Relaxed crystal structures

Bi2TiO5 (Pnma), relaxed in r2SCAN:
{"group": "Pnma", "cell": {"a": 11.313, "b": 3.913, "c": 11.049}, "sites": [["Bi", "4c", 0.0807, 0.25, 0.2168], ["Bi", "4c", 0.1386, 0.25, 0.552], ["Ti", "4c", 0.2101, 0.25, 0.864], ["O", "4c", 0.0609, 0.25, 0.8159], ["O", "4c", 0.2546, 0.25, 0.0293], ["O", "4c", 0.2526, 0.25, 0.3726], ["O", "4c", 0.3134, 0.25, 0.7309], ["O", "4c", 0.5107, 0.25, 0.1024]]}
